Relaxed point defects in TiTeSe3NaLi3 (P21)

Each is one defect in a periodic cell, named by the atoms that it adds and removes. Nearby atoms may have rearranged, and its site needn't be the most stable one. Unless it was free, the lattice is the bulk crystal's, which may come from another functional.

One Se vacancy (Li18Na6Se17Te6Ti6, charge +2), loosely relaxed in r2SCAN+rVV10:
53
Lattice="1.0523 8.0792 -6.4741 9.2895 0 -6.3057 -7.1848 -8.0792 -6.6425" pbc="T T T"
Na 3.64 1.043 -17.836
Se 1.999 -0.51 -15.983
Ti 0.082 -0.098 -14.68
Li 2.985 1.624 -14.692
Na 1.48 -3.239 -14.644
Li 6.832 3.663 -13.92
Te 0.438 -5.958 -13.285
Te 0.613 2.02 -13.286
Se -0.461 -1.85 -13.176
Se 7.7 6.144 -13.077
Se 4.683 2.531 -12.906
Te 3.67 -1.696 -12.62
Te -4.363 -1.517 -12.594
Li -1.385 2.666 -11.578
Ti -4.027 -3.839 -11.452
Li -1.695 -5.991 -11.376
Ti 3.992 4.205 -11.389
Ti 4.156 -3.879 -11.284
Li 1.274 -2.37 -11.304
Li 6.099 -1.257 -11.168
Na 2.768 0.886 -11.221
Li 6.516 2.159 -11.08
Li 9.549 5.81 -11.123
Li 6.236 6.767 -11.138
Li -1.781 -1.391 -11.044
Se -5.924 -4.363 -10.114
Se 2.093 3.593 -10.126
Se 2.261 -4.476 -10.026
Se -2.143 -3.752 -10.01
Se 5.861 4.509 -9.939
Se -2.893 -7.751 -9.609
Se 0.509 -0.434 -9.634
Se 5.279 0.451 -9.418
Li -6.4 -6.379 -8.335
Li -2.692 -5.618 -8.34
Na 0.272 -3.472 -8.339
Li 4.546 -1.818 -8.343
Li -4.215 -3.24 -8.206
Li 1.806 1.869 -8.243
Li 5.339 2.723 -8.149
Li 4.68 6.148 -8.119
Ti 7.187 -0.042 -8.029
Na 0.888 5.025 -7.925
Ti -0.024 -0.474 -7.345
Se -1.679 -1.966 -6.788
Se -4.552 -5.535 -6.609
Te -0.488 1.969 -6.58
Se 3.526 2.549 -6.427
Te 2.372 -1.604 -6.301
Li -0.165 -2.427 -4.719
Na 1.876 1.003 -4.58
Se -3.22 -3.544 -3.573
Se -0.155 -0.449 -2.989

One Te vacancy (Li18Na6Se18Te5Ti6, charge +2), loosely relaxed in r2SCAN+rVV10:
53
Lattice="1.0523 8.0792 -6.4741 9.2895 0 -6.3057 -7.1848 -8.0792 -6.6425" pbc="T T T"
Na 3.669 0.939 -17.79
Se 2.051 -0.396 -15.838
Li 5.645 2.91 -14.994
Na 1.564 -3.142 -14.597
Ti 0.117 0.117 -14.594
Li 2.96 1.738 -14.586
Te 0.516 2.371 -13.314
Te 0.419 -5.87 -13.205
Se -0.345 -1.621 -13.028
Se 7.829 6.237 -12.962
Te -4.529 -1.768 -12.833
Se 4.991 2.191 -12.7
Te 3.81 -1.778 -12.602
Na 2.619 0.906 -11.481
Li -1.605 2.014 -11.455
Ti -4.229 -3.96 -11.445
Ti 4.255 -3.962 -11.322
Li 1.398 -2.316 -11.258
Li -2.181 -1.431 -11.332
Ti 4.275 4.001 -11.26
Li -1.678 -5.933 -11.225
Li 9.505 5.845 -11.052
Li 6.123 6.691 -11.13
Li 6.128 -1.301 -10.945
Li 6.679 1.965 -10.664
Se -2.332 -3.613 -9.977
Se 2.365 3.467 -9.961
Se 2.406 -4.421 -9.879
Se 6.111 4.439 -9.793
Se -2.998 0.408 -9.658
Se -2.858 -7.724 -9.54
Se 0.783 -0.264 -9.478
Se 5.087 0.348 -9.186
Li 2.717 1.214 -8.358
Li -2.959 -5.438 -8.323
Li -3.488 -1.898 -8.285
Ti -1.122 0.29 -8.285
Na 0.338 -3.038 -8.245
Na 0.658 5.031 -8.206
Li 4.78 -2.082 -8.119
Li 4.861 6.146 -8.074
Li 5.262 2.79 -8.023
Ti 7.113 0.033 -7.901
Se -4.712 -5.721 -6.565
Se -1.429 -1.262 -6.606
Se 3.501 2.352 -6.269
Te 2.662 -1.948 -6.207
Li 0.249 -2.53 -4.842
Na 1.911 0.678 -4.592
Se 0.929 3.517 -3.726
Se -3.074 -3.758 -3.612
Se -0.438 -0.333 -3.176
Li 0.669 1.76 -1.766

One Te vacancy (Li18Na6Se18Te5Ti6, charge +1, atomic moments summing to 0.8 μB), loosely relaxed in r2SCAN+rVV10:
53
Lattice="1.0523 8.0792 -6.4741 9.2895 0 -6.3057 -7.1848 -8.0792 -6.6425" pbc="T T T"
Na 3.759 0.921 -17.743
Se 2.014 -0.39 -15.86
Li 5.768 2.81 -15.003
Na 1.557 -3.143 -14.59
Ti 0.081 0.106 -14.6
Li 2.956 1.747 -14.589
Te 0.484 2.351 -13.315
Te 0.429 -5.861 -13.154
Se -0.383 -1.633 -13.046
Te -4.55 -1.791 -12.854
Se 7.802 6.25 -12.947
Se 4.876 2.241 -12.716
Te 3.784 -1.752 -12.633
Ti -4.228 -3.965 -11.453
Na 2.59 0.943 -11.47
Li -1.639 2.018 -11.412
Ti 4.248 -3.939 -11.323
Li -2.221 -1.387 -11.309
Li -1.697 -5.934 -11.224
Li 1.399 -2.267 -11.226
Ti 4.25 4.034 -11.249
Li 9.497 5.85 -11.059
Li 6.113 6.694 -11.109
Li 6.117 -1.302 -10.996
Li 6.646 1.962 -10.792
Se -2.337 -3.611 -9.991
Se 2.423 -4.421 -9.866
Se 2.347 3.521 -9.944
Se 6.124 4.427 -9.801
Se -3.012 0.449 -9.671
Se -2.898 -7.715 -9.546
Se 1.004 -0.377 -9.501
Se 5.145 0.371 -9.21
Ti -1.024 0.102 -8.366
Li 2.693 1.214 -8.375
Li -2.958 -5.426 -8.327
Na 0.364 -3.046 -8.212
Li -3.418 -1.867 -8.236
Na 0.559 4.935 -8.177
Li 4.764 -2.078 -8.146
Li 4.838 6.127 -8.095
Li 5.295 2.767 -8.041
Ti 7.144 0.044 -7.878
Se -4.711 -5.694 -6.581
Se -1.407 -1.333 -6.515
Se 3.512 2.352 -6.281
Te 2.68 -1.905 -6.177
Li 0.234 -2.486 -4.829
Na 1.797 0.725 -4.673
Se 0.926 3.529 -3.725
Se -3.082 -3.703 -3.634
Se -0.349 -0.343 -3.047
Li 0.673 1.769 -1.743

One interstitial Se atom (Li18Na6Se19Te6Ti6, charge -2), loosely relaxed in r2SCAN+rVV10:
55
Lattice="1.0523 8.0792 -6.4741 9.2895 0 -6.3057 -7.1848 -8.0792 -6.6425" pbc="T T T"
Na 3.932 0.797 -17.802
Se 1.76 -0.529 -16.162
Na 1.357 -3.191 -14.808
Li 5.929 2.703 -14.84
Ti 0.028 0.074 -14.688
Li 3.438 0.794 -14.532
Te 0.664 2.213 -13.415
Te 3.707 -2.03 -13.201
Se -0.521 -1.667 -13.158
Te 0.64 -5.776 -13.145
Se 7.856 6.46 -12.888
Te -4.434 -1.889 -12.788
Se 4.662 2.338 -12.628
Li 1.44 -1.974 -11.625
Ti -4.017 -4.074 -11.474
Li -1.416 2.332 -11.43
Li -1.572 -6.112 -11.287
Li 5.749 -1.336 -11.291
Na 2.709 0.814 -11.255
Ti 4.099 4.104 -11.189
Li 9.621 5.698 -11.156
Li -2.028 -1.272 -11.085
Li 6.688 2.275 -11.069
Li 6.176 6.722 -11.003
Ti 4.057 -3.765 -10.944
Se -2.081 -3.762 -10.089
Se 2.151 3.564 -9.957
Se 3.207 -1.682 -9.867
Se 0.276 -0.045 -9.759
Se 6.001 4.467 -9.755
Se 2.505 -5.069 -9.658
Se -3.001 -7.639 -9.538
Se 5.78 0.534 -9.433
Se -3.355 0.163 -9.304
Na 0.857 -3.025 -8.36
Li -3.32 -2.263 -8.294
Li -6.108 -6.226 -8.235
Li -2.88 -5.408 -8.214
Li 4.982 -1.952 -8.181
Li 1.638 1.709 -8.208
Li 4.7 6.198 -8.18
Ti -1.315 0.112 -8.077
Na 0.395 4.905 -8.131
Li 5.47 2.644 -8.033
Ti 7.5 0.131 -7.892
Te -0.699 2.27 -6.759
Se -1.415 -1.771 -6.615
Se -4.548 -5.563 -6.356
Se 3.597 2.248 -6.395
Te 2.673 -1.78 -6.033
Na 1.521 0.91 -4.868
Li 0.214 -2.313 -4.706
Se 1.202 3.56 -3.601
Se -3.046 -3.669 -3.537
Se 0.168 -0.439 -2.772

One interstitial Se atom (Li18Na6Se19Te6Ti6, charge -1, atomic moments summing to 0.6 μB), loosely relaxed in r2SCAN+rVV10:
55
Lattice="1.0523 8.0792 -6.4741 9.2895 0 -6.3057 -7.1848 -8.0792 -6.6425" pbc="T T T"
Na 3.898 0.795 -17.784
Se 1.838 -0.585 -16.085
Na 1.324 -3.208 -14.779
Li 5.974 2.711 -14.766
Ti 0.029 0.047 -14.716
Li 3.389 0.928 -14.544
Te 0.653 2.184 -13.419
Se -0.579 -1.669 -13.188
Te 0.64 -5.765 -13.131
Te 3.683 -1.997 -12.989
Se 7.878 6.457 -12.909
Te -4.445 -1.853 -12.778
Se 4.642 2.295 -12.612
Ti -3.992 -4.029 -11.459
Li 1.186 -2.058 -11.5
Li -1.367 2.278 -11.41
Li -1.591 -6.09 -11.329
Li 5.983 -1.388 -11.22
Na 2.63 0.89 -11.218
Ti 4.112 4.119 -11.241
Li -2.074 -1.245 -11.084
Li 6.673 2.255 -11.055
Li 9.611 5.678 -11.142
Li 6.154 6.719 -11.084
Ti 4.121 -3.908 -10.985
Se -2.034 -3.729 -10.094
Se 3.186 -1.736 -10.061
Se 2.17 3.621 -9.98
Se 0.269 -0.042 -9.75
Se 6.01 4.477 -9.807
Se -2.967 -7.65 -9.606
Se 2.538 -5.051 -9.625
Se 5.741 0.513 -9.414
Se -3.378 0.149 -9.243
Li -6.132 -6.263 -8.252
Li -2.86 -5.433 -8.286
Na 0.715 -3.133 -8.312
Li -3.312 -2.279 -8.251
Li 5 -1.867 -8.253
Li 1.626 1.768 -8.202
Li 4.652 6.193 -8.229
Ti -1.319 0.116 -8.051
Na 0.445 4.934 -8.131
Li 5.458 2.674 -8.048
Ti 7.5 0.138 -7.895
Te -0.7 2.287 -6.739
Se -1.39 -1.791 -6.607
Se -4.518 -5.611 -6.39
Se 3.581 2.306 -6.401
Te 2.705 -1.796 -6.178
Na 1.562 0.927 -4.872
Li 0.278 -2.266 -4.728
Se -3.032 -3.696 -3.535
Se 1.269 3.615 -3.504
Se 0.163 -0.415 -2.8

One interstitial Na atom (Li18Na7Se18Te6Ti6, charge +1), loosely relaxed in r2SCAN+rVV10:
55
Lattice="1.0523 8.0792 -6.4741 9.2895 0 -6.3057 -7.1848 -8.0792 -6.6425" pbc="T T T"
Na 3.781 0.814 -17.765
Se 1.995 -0.536 -15.894
Ti 0.077 0.041 -14.656
Na 1.411 -3.182 -14.606
Li 3.088 1.534 -14.627
Li 6.297 2.611 -14.648
Te 0.629 2.273 -13.458
Te 0.517 -5.851 -13.175
Se -0.467 -1.568 -12.984
Se 7.835 6.358 -12.871
Te -4.525 -1.895 -12.804
Se 4.666 2.319 -12.721
Te 3.682 -1.885 -12.575
Ti -4.086 -4.066 -11.435
Li -1.626 -6.12 -11.306
Ti 4.172 -4.032 -11.188
Li 1.239 -2.454 -11.225
Li -2.302 -1.538 -11.198
Na 2.785 0.81 -11.183
Na -1.055 1.184 -11.213
Ti 4.121 4.066 -11.224
Li 6.104 6.616 -11.084
Li 6.035 -1.317 -11.035
Li 6.614 2.081 -10.995
Li 9.55 5.676 -11.045
Se -2.146 -3.757 -10.046
Se 2.149 3.544 -10.013
Se 2.29 -4.592 -9.906
Se 6.019 4.394 -9.778
Se -2.908 -7.795 -9.579
Se 0.783 -0.441 -9.45
Se -3.091 0.201 -9.383
Se 5.309 0.377 -9.29
Li -3.039 -5.543 -8.504
Li -6.342 -6.351 -8.259
Li -3.581 -2.154 -8.308
Na 0.624 -3.114 -8.105
Li 4.806 -1.953 -8.051
Ti -1.106 -0.039 -8.056
Li 1.797 1.678 -8.142
Li 5.306 2.655 -8.051
Na 0.439 4.874 -8.116
Li 4.781 6.098 -8.079
Ti 7.249 0.056 -7.901
Te -0.639 2.151 -6.753
Se -1.496 -1.835 -6.526
Se -4.455 -5.731 -6.427
Se 3.546 2.252 -6.307
Te 2.682 -1.821 -6.119
Li -2.339 -4.106 -5.959
Na 1.598 0.867 -4.752
Li 0.318 -2.27 -4.662
Se -3.183 -3.64 -3.516
Se 1.224 3.568 -3.421
Se -0.125 -0.425 -2.886

One interstitial Ti atom (Li18Na6Se18Te6Ti7, charge +4), loosely relaxed in r2SCAN+rVV10:
55
Lattice="1.0523 8.0792 -6.4741 9.2895 0 -6.3057 -7.1848 -8.0792 -6.6425" pbc="T T T"
Na 3.589 0.853 -17.961
Se 1.83 -0.52 -16.111
Ti 5.913 2.539 -15
Na 1.644 -3.108 -14.672
Ti -0.017 -0.007 -14.73
Li 2.928 1.221 -14.624
Te 0.468 -5.782 -13.354
Se -0.554 -1.817 -13.295
Te 0.628 2.113 -13.324
Se 7.719 6.355 -13.074
Se 4.751 2.343 -12.888
Te 3.684 -1.762 -12.529
Li 6.855 4.181 -12.388
Li 1.111 -2.164 -11.471
Li -2.225 -1.514 -11.466
Li -1.488 1.86 -11.497
Li -1.758 -5.95 -11.413
Ti 4.287 -4.009 -11.415
Ti 4.088 4.138 -11.304
Na 2.702 0.881 -11.199
Li 9.478 5.788 -11.195
Li 6.304 -1.043 -11.096
Li 6.223 6.863 -11.069
Li 7.814 2.079 -10.379
Se -2.367 -3.677 -10.133
Se 2.216 3.602 -10.033
Se 6.08 4.443 -10.017
Se 2.74 -4.786 -9.725
Se -3.009 -7.647 -9.596
Se 0.697 -0.501 -9.57
Se -3.182 0.304 -9.632
Se 5.204 0.511 -9.398
Li -2.74 -5.433 -8.353
Na 0.456 -3.304 -8.271
Li -3.721 -2.436 -8.255
Li 1.726 1.679 -8.269
Li 4.581 -1.68 -8.192
Ti -1.178 -0.134 -8.225
Li 5.239 2.807 -8.17
Na 0.556 5.028 -8.209
Li 4.595 6.211 -8.244
Ti 7.121 0.124 -8.045
Te -0.868 2.207 -7.091
Se -1.617 -1.9 -6.754
Se -4.59 -5.714 -6.647
Se 3.433 2.363 -6.462
Te 2.573 6.312 -6.258
Te 2.584 -1.842 -6.247
Li 0.155 -2.416 -4.921
Ti 2.909 4.08 -4.936
Na 1.833 0.761 -4.75
Se 0.878 3.498 -3.794
Se -3.081 -3.909 -3.591
Se -0.388 -0.331 -3.243
Li 0.829 1.695 -1.819

One interstitial Ti atom (Li18Na6Se18Te6Ti7, charge +3, atomic moments summing to 0.9 μB), loosely relaxed in r2SCAN+rVV10:
55
Lattice="1.0523 8.0792 -6.4741 9.2895 0 -6.3057 -7.1848 -8.0792 -6.6425" pbc="T T T"
Na 3.641 0.869 -17.903
Se 1.832 -0.51 -16.099
Ti 6.038 2.535 -14.932
Ti -0.023 0.008 -14.728
Li 2.924 1.324 -14.666
Na 1.648 -3.101 -14.646
Te 0.453 -5.8 -13.358
Se -0.549 -1.792 -13.274
Te 0.586 2.137 -13.349
Se 7.717 6.355 -13.053
Se 4.705 2.305 -12.852
Te 3.7 -1.777 -12.544
Li 6.782 4.168 -12.446
Li 1.146 -2.114 -11.458
Li -1.514 1.841 -11.506
Li -1.763 -5.981 -11.41
Ti 4.291 -4.024 -11.39
Li -2.232 -1.494 -11.423
Ti 4.091 4.098 -11.301
Na 2.681 0.874 -11.219
Li 9.472 5.773 -11.184
Li 6.287 -1.028 -11.147
Li 6.165 6.824 -11.081
Li 7.857 2.147 -10.369
Se -2.353 -3.699 -10.145
Se 2.216 3.592 -10.015
Se 6.096 4.419 -10.017
Se 2.74 -4.731 -9.711
Se -3.025 -7.669 -9.598
Se 0.702 -0.451 -9.576
Se -3.177 0.261 -9.638
Se 5.174 0.459 -9.383
Li -2.808 -5.427 -8.35
Na 0.463 -3.261 -8.302
Li -3.654 -2.28 -8.302
Li 1.708 1.669 -8.263
Li 4.608 -1.795 -8.249
Ti -1.194 -0.062 -8.235
Li 5.216 2.767 -8.198
Na 0.512 5.014 -8.229
Li 4.622 6.177 -8.244
Ti 7.102 0.111 -8.043
Te -0.831 2.244 -7.027
Se -1.587 -1.864 -6.762
Se -4.621 -5.748 -6.627
Se 3.438 2.339 -6.456
Te 2.611 -1.864 -6.254
Te 2.566 6.284 -6.274
Li 0.145 -2.426 -4.934
Ti 2.921 4.067 -4.935
Na 1.799 0.752 -4.78
Se -3.028 -3.9 -3.651
Se 0.919 3.503 -3.737
Se -0.396 -0.326 -3.24
Li 0.823 1.663 -1.791

Se in place of one Na atom (Li18Na5Se19Te6Ti6, charge +1), loosely relaxed in r2SCAN+rVV10:
54
Lattice="1.0523 8.0792 -6.4741 9.2895 0 -6.3057 -7.1848 -8.0792 -6.6425" pbc="T T T"
Se 1.821 -0.546 -16.067
Li 3.077 1.5 -14.92
Na 1.382 -3.132 -14.66
Ti 0.005 0.105 -14.706
Li 6.429 2.705 -14.481
Te 0.251 -5.697 -13.36
Te 0.42 2.282 -13.345
Se -0.53 -1.627 -13.16
Se 7.774 6.452 -13.021
Se 4.542 2.409 -12.881
Te 3.753 -2.058 -12.707
Se -5.195 0.42 -11.992
Na 2.682 0.874 -11.376
Ti 4.202 4.189 -11.357
Li -1.598 -5.938 -11.29
Li 1.243 -2.403 -11.349
Ti 4.16 -4.158 -11.221
Ti -4.007 -3.856 -11.211
Li 6.546 1.981 -11.194
Li 6.038 -1.434 -11.111
Li 9.221 5.418 -11.128
Li 6.182 6.807 -11.14
Li -1.819 -1.189 -11.029
Li -1.263 1.935 -10.907
Se 2.191 -4.518 -10.053
Se -2.023 -3.581 -9.954
Se 6.194 4.437 -10.037
Se 2.362 3.728 -9.924
Se -5.811 -4.47 -9.846
Se -2.98 -7.647 -9.655
Se 0.8 -0.358 -9.565
Se 5.185 0.378 -9.466
Se -2.913 0.377 -9.279
Li -3.142 -5.405 -8.445
Li 5.171 2.745 -8.346
Na 0.277 4.971 -8.33
Li 4.835 6.108 -8.343
Li -3.319 -1.971 -8.173
Li 4.73 -1.927 -8.169
Li 1.89 1.732 -8.217
Na 0.585 -3.138 -8.079
Li -6.509 -6.469 -8.033
Ti -0.941 0.093 -7.994
Ti 7.127 0.176 -8.033
Te -0.487 2.319 -6.7
Se -1.389 -1.696 -6.505
Se 3.511 2.75 -6.348
Te 2.606 6.191 -6.302
Se -4.406 -6.216 -6.189
Te 2.702 -1.676 -6.184
Li 0.379 -2.161 -4.704
Na 1.693 1.028 -4.71
Se -3.248 -3.704 -3.525
Se -0.199 -0.307 -2.962

Se in place of one Na atom (Li18Na5Se19Te6Ti6, charge +3), loosely relaxed in r2SCAN+rVV10:
54
Lattice="1.0523 8.0792 -6.4741 9.2895 0 -6.3057 -7.1848 -8.0792 -6.6425" pbc="T T T"
Se 3.648 0.716 -17.81
Se 1.979 -0.616 -16.07
Ti 0.052 0.109 -14.739
Li 3.135 1.524 -14.715
Na 1.49 -3.277 -14.501
Li 6.408 2.785 -14.536
Te 0.446 2.241 -13.348
Se -0.509 -1.662 -13.248
Se 7.782 6.219 -13.074
Te 0.697 -6.18 -12.895
Se 4.658 2.333 -12.805
Te -4.768 -1.587 -12.665
Te 3.686 -1.902 -12.617
Ti 4.299 4.17 -11.382
Li -1.71 -5.776 -11.264
Li 1.206 -2.3 -11.291
Na 2.664 0.922 -11.32
Ti 4.167 -4.042 -11.226
Ti -4.107 -3.743 -11.187
Li 6.161 6.813 -11.223
Li 6.06 -1.337 -11.109
Li -1.87 -1.142 -11.109
Li 6.666 1.991 -11.143
Li 9.044 5.13 -11.087
Li -1.454 1.99 -11.046
Se 6.283 4.431 -9.998
Se -5.881 -4.558 -9.889
Se 2.246 -4.511 -9.93
Se -2.121 -3.497 -9.933
Se 2.502 3.639 -9.915
Se -2.913 -7.606 -9.686
Se 0.696 -0.353 -9.611
Se -3.058 0.433 -9.373
Se 5.326 0.449 -9.304
Li 4.774 2.884 -8.582
Li -3.058 -5.361 -8.392
Li 4.85 6.141 -8.42
Li -6.209 -6.588 -8.341
Na 0.481 4.843 -8.27
Li 4.668 -1.961 -8.23
Li -3.456 -1.897 -8.169
Li 1.829 1.65 -8.211
Na 0.446 -3.097 -8.135
Ti -1.063 0.115 -8.078
Ti 7.252 -0.089 -8.016
Te -0.498 2.278 -6.741
Se -1.459 -1.647 -6.557
Se 3.545 2.924 -6.368
Se -4.665 -6.071 -6.247
Te 2.691 -1.723 -6.241
Na 1.723 0.971 -4.858
Li 0.334 -2.325 -4.812
Se -3.193 -3.657 -3.596
Se -0.121 -0.481 -3.007

Se in place of one Na atom (Li18Na5Se19Te6Ti6, charge -1), loosely relaxed in r2SCAN+rVV10:
54
Lattice="1.0523 8.0792 -6.4741 9.2895 0 -6.3057 -7.1848 -8.0792 -6.6425" pbc="T T T"
Li 2.526 -0.354 -18.383
Se 2.039 -0.24 -15.909
Li 3.767 1.611 -15.398
Na 1.47 -3.057 -15.042
Ti 0.126 0.16 -14.613
Li 6.461 2.783 -14.457
Te 0.443 2.339 -13.248
Se -0.253 -1.642 -13.096
Se 7.6 6.451 -12.901
Te 3.836 -2.198 -12.757
Te -4.501 -1.958 -12.821
Se 4.545 2.356 -12.801
Se -2.6 1.932 -12.649
Se 3.229 -6.289 -12.069
Na 2.628 0.685 -11.512
Ti -4.059 -4.072 -11.399
Li -2.165 -1.148 -11.364
Li -1.655 -6.163 -11.267
Li 1.449 -2.485 -11.301
Ti 4.356 -4.259 -11.179
Ti 3.985 4.036 -11.229
Li 6.037 -1.468 -11.082
Li 6.43 2.01 -11.071
Li 5.861 6.622 -11.123
Li -0.904 1.956 -10.654
Se -2.039 -3.677 -10.172
Se -5.677 -4.697 -9.779
Se 2.147 3.437 -9.845
Se 5.918 4.374 -9.845
Se 0.678 -0.323 -9.554
Se -2.887 -7.777 -9.538
Se 2.687 -3.908 -9.486
Se 5.005 0.269 -9.484
Se -3.057 0.402 -9.313
Li -3.311 -5.379 -8.563
Li -3.429 -2.075 -8.397
Li 4.501 -2.199 -8.335
Li 4.823 2.626 -8.31
Na 0.309 -3.175 -8.23
Li 1.791 1.55 -8.08
Ti -1.099 0.045 -8.012
Ti 6.914 0.062 -8.033
Li 4.887 6.122 -8.02
Na 0.366 4.903 -7.927
Te 7.306 2.303 -6.784
Se -1.552 -1.793 -6.613
Te -0.591 2.158 -6.556
Se 3.487 2.175 -6.221
Te 2.416 -1.868 -6.04
Li -0.059 -2.57 -4.626
Na 1.628 0.767 -4.546
Se -2.932 -3.708 -3.512
Se -0.4 -0.478 -2.925
Li 0.485 1.613 -1.604

Se in place of one Na atom (Li18Na5Se19Te6Ti6, charge +2, atomic moments summing to 0.6 μB), loosely relaxed in r2SCAN+rVV10:
54
Lattice="1.0523 8.0792 -6.4741 9.2895 0 -6.3057 -7.1848 -8.0792 -6.6425" pbc="T T T"
Se 3.728 0.539 -17.894
Se 1.872 -0.643 -16.127
Li 3.16 1.495 -14.878
Ti 0.041 0.082 -14.723
Na 1.44 -3.224 -14.556
Li 6.478 2.728 -14.516
Te 0.464 2.226 -13.332
Te 0.372 -5.921 -13.15
Se -0.533 -1.671 -13.203
Se 7.737 6.315 -13.095
Se 4.611 2.407 -12.88
Te 3.722 -1.94 -12.695
Te -4.757 -1.673 -12.71
Ti 4.315 4.191 -11.358
Li 1.256 -2.311 -11.315
Na 2.707 0.924 -11.334
Li -1.702 -5.806 -11.243
Ti 4.097 -4.078 -11.247
Ti -4.101 -3.768 -11.155
Li 6.62 1.936 -11.209
Li 8.972 5.053 -11.161
Li 6.054 -1.418 -11.117
Li -1.513 1.982 -11.123
Li 6.254 6.828 -11.138
Li -1.76 -1.209 -11.018
Se 2.147 -4.477 -10.024
Se 6.327 4.405 -10.018
Se -5.902 -4.541 -9.878
Se -2.124 -3.537 -9.873
Se 2.524 3.731 -9.867
Se -2.938 -7.628 -9.645
Se 0.862 -0.393 -9.525
Se -2.875 0.413 -9.351
Se 5.188 0.393 -9.43
Li 5.061 2.793 -8.415
Na 0.352 4.912 -8.356
Li 4.821 6.1 -8.379
Li -3.083 -5.416 -8.342
Li -6.481 -6.459 -8.239
Li 4.642 -1.986 -8.235
Li 1.933 1.716 -8.198
Na 0.55 -3.121 -8.06
Li -3.336 -1.886 -8.142
Ti 7.119 0.033 -8.057
Ti -0.915 0.115 -8.028
Te -0.445 2.329 -6.721
Se -1.378 -1.638 -6.503
Se -4.753 -6.131 -6.261
Se 3.536 2.91 -6.34
Te 2.744 -1.672 -6.16
Na 1.724 1.008 -4.761
Li 0.414 -2.217 -4.735
Se -3.256 -3.709 -3.6
Se -0.209 -0.372 -2.996

Se in place of one Li atom (Li17Na6Se19Te6Ti6, charge +1), loosely relaxed in r2SCAN+rVV10:
54
Lattice="1.0523 8.0792 -6.4741 9.2895 0 -6.3057 -7.1848 -8.0792 -6.6425" pbc="T T T"
Na 3.754 0.875 -17.81
Se 1.897 -0.447 -15.986
Na 1.596 -3.165 -14.748
Ti -0.018 -0.08 -14.674
Li 3.494 1.192 -14.7
Li 6.236 2.812 -14.591
Te 0.698 -5.749 -13.278
Se -0.482 -1.915 -13.294
Te 0.506 2.083 -13.199
Te -4.448 -1.791 -12.774
Se 7.872 6.573 -12.825
Se 4.546 2.361 -12.728
Te 3.585 -1.851 -12.522
Se -1.44 1.422 -11.552
Ti -3.837 -3.945 -11.457
Li -1.484 -6.134 -11.373
Li 1.043 -2.765 -11.366
Li -1.947 -1.164 -11.29
Ti 4.065 4.158 -11.282
Li 6.024 -1.225 -11.079
Na 2.762 0.842 -11.093
Li 6.54 2.15 -11.08
Li 9.656 5.72 -11.071
Li 6 6.743 -11.145
Ti 4.191 -3.886 -11.029
Se -1.83 -3.684 -10.172
Se 2.151 3.657 -9.984
Se -5.582 -4.419 -9.899
Se 6.026 4.479 -9.941
Se 2.305 -4.619 -9.819
Se 0.463 -0.318 -9.692
Se 5.991 -3.36 -9.629
Se -3.004 -7.7 -9.537
Se -3.317 0.338 -9.318
Se 5.347 0.528 -9.312
Li -2.96 -5.331 -8.534
Li -6.149 -6.524 -8.33
Li -3.608 -2.174 -8.345
Li 4.622 6.067 -8.253
Na 0.48 -3.097 -8.159
Li 1.717 1.817 -8.164
Ti -1.257 0.082 -8.075
Li 5.428 2.819 -8.078
Na 0.383 4.979 -8.118
Li 4.793 -1.736 -7.99
Ti 7.307 0.162 -7.966
Te -0.658 2.242 -6.71
Se -1.6 -1.772 -6.646
Se 3.637 2.353 -6.353
Se -4.36 -5.635 -6.342
Te 2.583 -1.737 -6.218
Li 0.162 -2.273 -4.773
Na 1.654 0.968 -4.799
Se -0.106 -0.413 -2.972

Se in place of one Li atom (Li17Na6Se19Te6Ti6, charge +3), loosely relaxed in r2SCAN+rVV10:
54
Lattice="1.0523 8.0792 -6.4741 9.2895 0 -6.3057 -7.1848 -8.0792 -6.6425" pbc="T T T"
Na 3.732 1.11 -17.781
Se 2.177 -0.373 -15.799
Na 1.237 -3.264 -14.994
Li 5.695 2.542 -14.87
Ti 0.183 0.096 -14.62
Li 2.857 1.793 -14.58
Te 0.433 2.332 -13.322
Te 0.422 -5.78 -13.231
Se -0.186 -1.709 -13.129
Te -4.264 -1.676 -12.783
Se 4.56 2.185 -12.692
Se 8.018 6.406 -12.739
Te 3.805 -1.577 -12.616
Ti -3.93 -3.945 -11.517
Li -1.679 -6.188 -11.378
Li -1.848 -1.42 -11.271
Na 2.353 0.957 -11.337
Li -1.479 1.923 -11.286
Ti 4.074 4.042 -11.277
Li 1.236 -2.546 -11.204
Li 6.613 2.107 -11.159
Ti 4.558 -3.73 -11.078
Se 5.847 -1.117 -11.138
Li 6.067 6.609 -11.123
Li 9.858 5.939 -10.977
Se -1.922 -3.778 -10.218
Se -5.714 -4.3 -9.973
Se 2.178 3.571 -9.97
Se 6.021 4.325 -9.899
Se 2.685 -4.282 -9.766
Se -3.154 0.271 -9.75
Se 0.659 -0.5 -9.562
Se -1.677 4.325 -9.61
Se -2.815 -7.785 -9.549
Se 4.894 0.085 -8.989
Li -3.634 -2.283 -8.628
Li -2.927 -5.434 -8.46
Ti -1.277 0.08 -8.378
Li -6.466 -6.239 -8.326
Li 1.758 1.657 -8.262
Na 0.485 -3.141 -8.154
Li 5.098 2.717 -8.169
Na 0.911 5.285 -8.065
Li 4.952 6.1 -8.105
Li 4.878 -2.249 -7.752
Ti 7.111 0.075 -7.847
Te -0.936 2.674 -7.55
Se -1.613 -1.691 -6.79
Se -4.55 -5.374 -6.405
Se 3.411 2.285 -6.359
Te 2.588 -1.847 -6.141
Li 0.099 -2.409 -4.806
Na 1.938 0.754 -4.488
Se -0.489 -0.206 -3.184
